Relaxed surfaces of SrK2NaCaY3Mn4O16 (P-1)

Miller indices refer to the conventional cell with roughly a = 7.4 Å, b = 7.5 Å, c = 12.3 Å, alpha = 89.8°, beta = 89.8°, gamma = 89.6°. A slab's termination, or an adsorbate's site, needn't be the most stable one. Unless it was free, the lattice is the bulk crystal's, which may come from another functional.

A (110) slab (4 Ca, 8 K, 16 Mn, 4 Na, 64 O, 4 Sr and 12 Y atoms, net moment 48 μB), relaxed in r2SCAN with the first 48 atoms held:
112
Lattice="10.5032 0 0 -0.0093 12.3154 0 0 0 26.1829" pbc="T T F"
O 1.337 0.901 11.525
O 3.867 7.541 11.608
O 6.64 0.918 11.701
Y 3.905 1.351 11.652
Y 9.155 1.367 11.683
O 6.433 4.832 11.727
Na 3.898 4.947 11.747
K 9.207 4.996 11.696
Mn 1.322 3.115 11.785
Mn 6.536 3.089 11.765
Na 1.365 7.453 11.808
O 9.333 7.569 11.828
Mn 3.941 9.285 11.77
Mn 9.23 9.312 11.79
O 1.396 4.86 11.947
K 6.56 7.404 11.86
Y 1.358 11.049 11.904
Y 6.611 11.034 11.872
O 9.126 11.483 11.855
O 3.926 11.5 12.031
O 2.629 2.671 13.074
O 5.239 2.693 13.064
O 7.864 2.84 13.086
O 10.492 2.757 13.074
O 2.638 9.453 13.097
O 5.251 9.47 13.118
O 7.898 9.48 13.122
O 0.02 9.565 13.119
O 3.848 4.809 14.188
O 6.48 11.472 14.191
Ca 9.197 11.112 14.338
O 1.473 11.396 14.268
Mn 3.936 3.07 14.365
Mn 9.191 3.124 14.404
Sr 1.337 4.942 14.442
O 9.305 4.923 14.404
K 6.536 5.027 14.445
K 3.986 7.402 14.395
O 1.217 7.506 14.436
Sr 9.184 7.487 14.398
Mn 1.33 9.305 14.436
Y 3.94 11.076 14.372
Ca 1.324 1.317 14.502
Y 6.581 1.353 14.468
Mn 6.585 9.359 14.475
O 4.041 0.957 14.649
O 9.049 1.033 14.572
O 6.673 7.62 14.651
O 10.215 2.658 7.918
O 2.533 2.716 7.954
O 7.472 2.919 8.004
O 2.867 9.457 8.005
K 1.17 4.895 8.585
Mn 8.932 3.13 8.869
O 4.001 4.819 8.938
O 8.945 4.842 8.934
O 6.346 7.569 8.919
O 6.844 11.18 8.871
O 1.002 11.408 8.949
Sr 3.805 7.347 9.048
Mn 3.755 3.031 9.124
Mn 1.526 9.422 9.143
Ca 3.892 11.154 9.071
Y 1.169 1.396 9.18
Sr 6.467 4.914 9.164
K 9.266 7.36 9.155
O 1.376 7.668 9.189
Mn 6.549 9.338 9.179
Ca 6.626 1.214 9.289
O 3.943 1.008 9.374
Y 9.229 11.15 9.409
O 9.139 0.89 9.493
O 5.336 2.882 10.343
O 7.944 9.494 10.442
O 5.191 9.713 10.42
O 0.075 2.945 10.47
O 2.702 2.945 10.544
O 7.95 2.923 10.511
O 0.009 9.633 10.464
O 2.611 9.806 10.522
O 5.378 2.963 15.623
O 0.003 2.974 15.712
O 7.911 9.603 15.68
O 10.46 9.642 15.662
O 2.6 9.515 15.789
O 5.309 9.886 15.79
O 2.778 2.8 15.882
O 7.956 3.027 15.92
O 6.59 0.782 16.743
Y 9.18 1.277 16.741
Na 9.209 5.098 16.843
Y 4.258 1.255 16.895
O 9.478 7.45 16.929
Y 1.222 11.124 16.873
Mn 1.345 3.004 17.035
Mn 6.399 3.364 17.042
O 9.253 11.527 16.983
O 3.44 11.557 16.993
O 0.97 1.084 17.129
Na 6.683 7.547 17.161
Mn 4.172 9.574 17.162
Y 6.953 10.925 17.155
O 1.331 4.716 17.324
O 6.698 5.015 17.264
K 1.59 7.341 17.299
O 4.23 7.866 17.342
Mn 9.48 9.134 17.253
K 4.06 5.275 18.051
O 5.193 2.865 18.197
O 8.133 9.34 18.229
O 0.391 9.461 18.163
O 5.281 10.14 18.351

A (100) slab (4 Ca, 8 K, 16 Mn, 4 Na, 64 O, 4 Sr and 12 Y atoms, net moment 48 μB), relaxed in r2SCAN:
112
Lattice="7.455 0 0 0.0404 12.3153 0 0 0 28.9663" pbc="T T F"
K 2.923 7.442 7.728
O 0.968 2.806 7.902
O 4.745 2.88 7.924
O 2.766 4.776 7.938
O 1.051 9.747 7.883
O 4.779 9.823 7.903
O 6.681 4.865 8.007
Mn 2.844 3.053 8.064
Mn 6.594 3.142 8.094
Na 6.627 7.27 8.136
Y 6.658 11.084 8.229
O 2.951 0.946 8.261
Y 2.911 11.159 8.321
O 6.487 0.837 8.395
O 4.916 7.602 9.643
O 0.905 7.519 9.68
Ca 0.981 1.339 9.786
Y 4.72 1.39 9.774
Sr 1.04 4.932 9.758
K 4.685 5.02 9.767
Mn 1.045 9.331 9.755
Mn 4.777 9.348 9.76
O 2.908 9.46 9.849
O 2.85 2.914 9.861
O 6.583 2.931 9.872
O 6.634 9.638 9.868
O 1.163 11.368 9.862
O 4.602 11.456 9.946
O 0.987 2.856 11.692
O 4.716 2.918 11.71
Mn 6.594 3.187 11.75
O 2.717 4.881 11.742
O 6.716 4.972 11.688
K 2.921 7.423 11.676
Sr 6.624 7.506 11.663
O 1.035 9.509 11.691
O 4.785 9.485 11.682
Ca 6.611 11.107 11.75
O 2.885 0.95 11.805
Mn 2.839 3.146 11.751
Y 2.925 11.045 11.799
O 6.542 1.044 11.875
Y 0.961 1.366 13.469
Y 4.732 1.355 13.548
O 0.862 7.502 13.512
Mn 1.023 9.246 13.541
Mn 4.801 9.305 13.547
O 4.591 11.443 13.517
O 2.843 2.807 13.566
O 6.599 2.924 13.571
Na 0.98 5.014 13.588
K 4.715 5.032 13.613
O 4.971 7.568 13.558
O 2.903 9.454 13.569
O 6.644 9.684 13.587
O 1.199 11.486 13.637
O 6.436 0.926 15.329
O 3.044 0.969 15.449
O 0.991 2.728 15.379
O 4.732 2.958 15.398
Mn 2.834 3.107 15.419
Mn 6.612 3.166 15.426
O 2.664 4.844 15.409
K 2.92 7.38 15.353
Na 6.655 7.398 15.378
O 1.036 9.488 15.395
O 4.791 9.604 15.401
Y 2.903 11.056 15.418
O 6.773 4.909 15.455
Y 6.674 11.046 15.498
O 1.093 11.368 17.091
Ca 1.024 1.304 17.217
Y 4.71 1.367 17.168
O 4.918 7.531 17.225
Mn 1.041 9.224 17.216
Mn 4.796 9.266 17.216
O 4.75 11.462 17.161
O 2.85 2.927 17.284
O 6.6 2.902 17.275
Sr 1.011 4.906 17.303
K 4.713 4.988 17.29
O 0.919 7.44 17.278
O 2.919 9.494 17.256
O 6.648 9.556 17.274
O 3.033 0.955 19.02
O 6.472 1.044 19.104
O 1.001 2.774 19.099
O 4.727 2.952 19.117
O 1.052 9.481 19.095
O 4.785 9.498 19.105
Mn 2.858 3.064 19.206
Mn 6.589 3.081 19.211
K 2.95 7.391 19.199
Sr 6.595 7.48 19.208
Y 2.915 11.021 19.193
Ca 6.654 11.073 19.18
O 2.718 4.81 19.324
O 6.73 4.893 19.286
Y 4.724 1.253 20.645
O 1.148 11.575 20.572
Y 0.977 1.327 20.737
O 4.684 11.466 20.706
Na 1.008 5.142 20.831
Mn 1.04 9.27 20.872
Mn 4.79 9.358 20.903
O 0.954 7.547 20.959
O 4.869 7.636 21.028
O 2.889 9.532 21.042
O 2.856 2.589 21.063
O 6.584 2.665 21.084
O 6.667 9.606 21.064
K 4.712 4.97 21.239

A (010) slab (4 Ca, 8 K, 16 Mn, 4 Na, 64 O, 4 Sr and 12 Y atoms, net moment 48 μB), relaxed in r2SCAN:
112
Lattice="7.4454 0 0 -0.0535 12.3152 0 0 0 28.9526" pbc="T T F"
Sr 6.462 7.388 7.832
O 4.628 9.733 7.809
O 0.894 9.807 7.834
O 6.509 4.927 7.889
O 0.957 2.923 7.961
O 4.668 2.888 7.978
O 2.835 4.913 7.961
Mn 2.822 3.223 8.117
Mn 6.528 3.194 8.119
Ca 6.461 11.193 8.094
Y 2.763 11.125 8.238
O 2.787 0.919 8.333
Na 2.784 7.297 8.252
O 6.546 1.035 8.402
O 0.783 7.597 9.404
O 4.75 7.597 9.467
Y 0.935 1.389 9.729
Mn 0.883 9.358 9.654
Mn 4.645 9.372 9.651
Y 4.692 1.369 9.798
O 2.763 9.438 9.761
O 6.489 9.695 9.796
O 4.44 11.411 9.838
O 2.812 2.912 9.896
O 6.552 3.029 9.907
K 0.942 5.025 9.861
K 4.682 5.02 9.936
O 1.081 11.44 9.955
O 6.376 0.887 11.584
K 2.797 7.393 11.589
K 6.49 7.39 11.589
O 0.919 9.382 11.614
O 4.628 9.5 11.631
O 2.995 0.912 11.744
O 0.965 2.749 11.733
O 4.69 2.89 11.727
Y 2.746 11.01 11.67
Mn 2.822 3.089 11.78
Mn 6.556 3.092 11.806
Y 6.524 10.999 11.767
O 2.775 4.83 11.897
O 6.601 4.822 12.002
O 0.856 11.322 13.294
Y 4.657 1.288 13.436
Mn 0.937 9.24 13.492
Mn 4.621 9.218 13.488
O 6.5 9.395 13.52
O 2.785 9.591 13.53
O 4.711 11.412 13.481
Ca 1.019 1.248 13.595
O 6.544 2.638 13.598
O 2.848 2.765 13.598
Na 4.644 4.897 13.595
O 4.582 7.463 13.579
Sr 1.028 4.898 13.667
O 0.98 7.447 13.654
O 6.505 4.82 15.298
Sr 6.457 7.369 15.285
O 4.7 2.676 15.423
O 0.985 2.872 15.432
O 2.902 4.804 15.373
Na 2.841 7.37 15.358
O 4.637 9.502 15.354
O 0.941 9.629 15.354
Ca 6.466 11.019 15.358
O 2.774 0.855 15.471
Mn 2.864 3.048 15.465
Mn 6.548 3.027 15.46
Y 2.828 10.978 15.517
O 6.629 0.945 15.659
O 0.884 7.445 16.951
O 4.71 7.437 17.056
Mn 0.929 9.175 17.147
Y 0.961 1.267 17.185
Mn 4.663 9.177 17.172
O 2.795 9.377 17.225
O 6.52 9.518 17.22
O 4.49 11.354 17.209
Y 4.739 1.256 17.282
O 2.857 2.767 17.322
O 6.565 2.885 17.338
K 0.995 4.877 17.364
K 4.688 4.874 17.364
O 1.109 11.38 17.369
O 6.404 0.827 18.998
K 2.803 7.247 19.016
O 0.933 9.238 19.046
O 3.045 0.856 19.115
K 6.543 7.241 19.091
O 4.672 9.354 19.057
O 0.996 2.572 19.157
O 4.722 2.829 19.192
Y 2.793 10.898 19.155
Y 6.55 10.878 19.224
Mn 2.84 2.895 19.302
Mn 6.602 2.909 19.299
O 2.735 4.67 19.485
O 6.702 4.67 19.548
O 0.939 11.232 20.551
O 4.698 11.347 20.619
Y 4.722 1.142 20.715
Na 4.701 4.97 20.7
Mn 4.663 9.044 20.835
Mn 0.957 9.072 20.833
Ca 1.024 1.074 20.858
O 4.65 7.354 20.992
O 6.528 9.344 20.992
O 2.817 9.378 20.975
O 2.857 2.534 21.143
O 6.591 2.46 21.119
Sr 1.023 4.879 21.121
O 0.976 7.34 21.063

A (010) slab (6 Ca, 12 K, 24 Mn, 6 Na, 96 O, 6 Sr and 18 Y atoms, net moment 72 μB), relaxed in r2SCAN:
168
Lattice="7.4454 0 0 -0.0535 12.3152 0 0 0 36.4074" pbc="T T F"
Sr 6.456 7.407 7.845
O 4.625 9.726 7.815
O 0.892 9.807 7.841
O 0.957 2.931 7.95
O 6.507 4.934 7.883
O 4.664 2.896 7.968
O 2.834 4.926 7.952
Mn 2.82 3.238 8.107
Mn 6.525 3.202 8.11
Ca 6.458 11.195 8.098
Y 2.762 11.121 8.238
O 2.783 0.915 8.335
Na 2.784 7.318 8.259
O 6.544 1.04 8.395
O 0.783 7.602 9.416
O 4.745 7.603 9.486
Y 0.936 1.395 9.718
Mn 0.881 9.362 9.666
Mn 4.643 9.378 9.663
Y 4.686 1.374 9.793
O 2.76 9.448 9.77
O 6.487 9.696 9.799
O 4.443 11.415 9.832
O 2.809 2.925 9.884
O 6.55 3.033 9.898
K 0.94 5.035 9.852
K 4.682 5.03 9.932
O 1.069 11.446 9.962
O 6.357 0.892 11.584
K 2.795 7.41 11.61
K 6.49 7.403 11.608
O 0.916 9.385 11.623
O 4.629 9.518 11.64
O 3.001 0.924 11.726
O 0.961 2.752 11.723
O 4.686 2.912 11.716
Y 2.741 11.02 11.672
Mn 2.817 3.105 11.767
Mn 6.555 3.105 11.794
Y 6.531 11.008 11.758
O 2.765 4.846 11.884
O 6.608 4.834 11.988
O 0.862 11.337 13.285
Y 4.649 1.302 13.421
Mn 4.623 9.237 13.505
Mn 0.933 9.266 13.514
O 6.498 9.429 13.525
O 2.783 9.595 13.536
O 4.681 11.426 13.508
Ca 1.015 1.262 13.609
O 6.539 2.65 13.587
O 2.845 2.78 13.584
Na 4.644 4.936 13.585
O 4.591 7.481 13.598
Sr 1.028 4.928 13.666
O 0.969 7.472 13.692
O 6.487 4.841 15.267
Sr 6.449 7.417 15.326
Ca 6.459 11.045 15.342
O 2.727 0.865 15.426
O 4.697 2.663 15.417
O 0.979 2.913 15.428
Mn 6.54 3.049 15.429
Mn 2.866 3.05 15.439
O 2.919 4.806 15.36
Na 2.842 7.439 15.402
O 4.649 9.515 15.371
O 0.937 9.678 15.375
Y 2.845 11.002 15.471
O 6.647 0.96 15.65
O 0.871 7.51 17.006
O 4.728 7.517 17.132
Y 0.925 1.301 17.208
Mn 0.932 9.242 17.202
Mn 4.666 9.264 17.228
O 2.793 9.435 17.223
O 4.457 11.392 17.208
Y 4.765 1.271 17.332
O 2.864 2.727 17.3
O 6.563 2.91 17.312
K 0.994 4.936 17.31
O 6.523 9.604 17.256
K 4.704 4.934 17.358
O 1.091 11.422 17.461
O 6.44 0.82 18.946
K 2.827 7.308 19.049
K 6.538 7.306 19.097
O 0.968 9.333 19.096
O 4.667 9.516 19.108
Y 2.766 10.972 19.075
O 3.075 0.851 19.2
O 1.009 2.639 19.152
O 4.739 2.807 19.184
Mn 2.865 2.979 19.18
Mn 6.6 3 19.205
Y 6.606 10.941 19.2
O 2.803 4.726 19.275
O 6.66 4.733 19.402
O 0.885 11.282 20.757
Y 4.686 1.241 20.937
O 6.595 2.565 21.032
O 2.883 2.727 21.037
Na 4.689 4.804 21.006
O 4.613 7.437 21.047
Mn 0.992 9.194 20.978
Mn 4.665 9.192 20.969
O 6.552 9.33 20.98
O 2.834 9.58 20.991
O 4.804 11.378 20.982
Ca 1.073 1.197 21.065
Sr 1.083 4.825 21.081
O 1.044 7.401 21.14
O 6.562 4.77 22.715
Sr 6.503 7.314 22.741
O 2.941 4.762 22.809
Na 2.887 7.307 22.823
O 4.687 9.462 22.824
O 0.992 9.593 22.821
Ca 6.516 10.981 22.798
O 2.85 0.816 22.9
O 4.749 2.647 22.872
O 1.034 2.813 22.882
Mn 2.909 3.005 22.903
Mn 6.599 2.977 22.893
Y 2.882 10.941 22.987
O 6.67 0.905 23.123
O 0.923 7.408 24.419
O 4.767 7.397 24.523
Y 1.001 1.234 24.649
Mn 0.977 9.137 24.614
Mn 4.714 9.137 24.641
Y 4.79 1.222 24.736
O 2.845 9.331 24.692
O 6.57 9.491 24.684
O 4.531 11.318 24.682
O 2.902 2.724 24.767
O 6.616 2.857 24.785
K 1.042 4.84 24.799
K 4.737 4.833 24.797
O 1.175 11.351 24.823
O 6.462 0.797 26.445
K 2.85 7.213 26.475
O 0.981 9.21 26.509
O 4.723 9.317 26.524
O 3.089 0.828 26.575
O 1.044 2.546 26.609
O 4.771 2.795 26.637
K 6.591 7.207 26.556
Y 2.845 10.868 26.615
Mn 2.889 2.864 26.744
Mn 6.65 2.881 26.742
Y 6.595 10.848 26.689
O 2.786 4.64 26.921
O 6.749 4.641 26.992
O 0.987 11.203 28.012
Na 4.748 4.925 28.149
O 4.749 11.328 28.073
Y 4.769 1.122 28.169
Ca 1.074 1.048 28.31
Mn 1.007 9.04 28.297
Mn 4.711 9.005 28.3
O 2.868 9.347 28.44
O 1.025 7.309 28.524
O 4.697 7.317 28.455
O 6.574 9.311 28.458
O 6.639 2.435 28.567
O 2.906 2.516 28.593
Sr 1.075 4.836 28.563
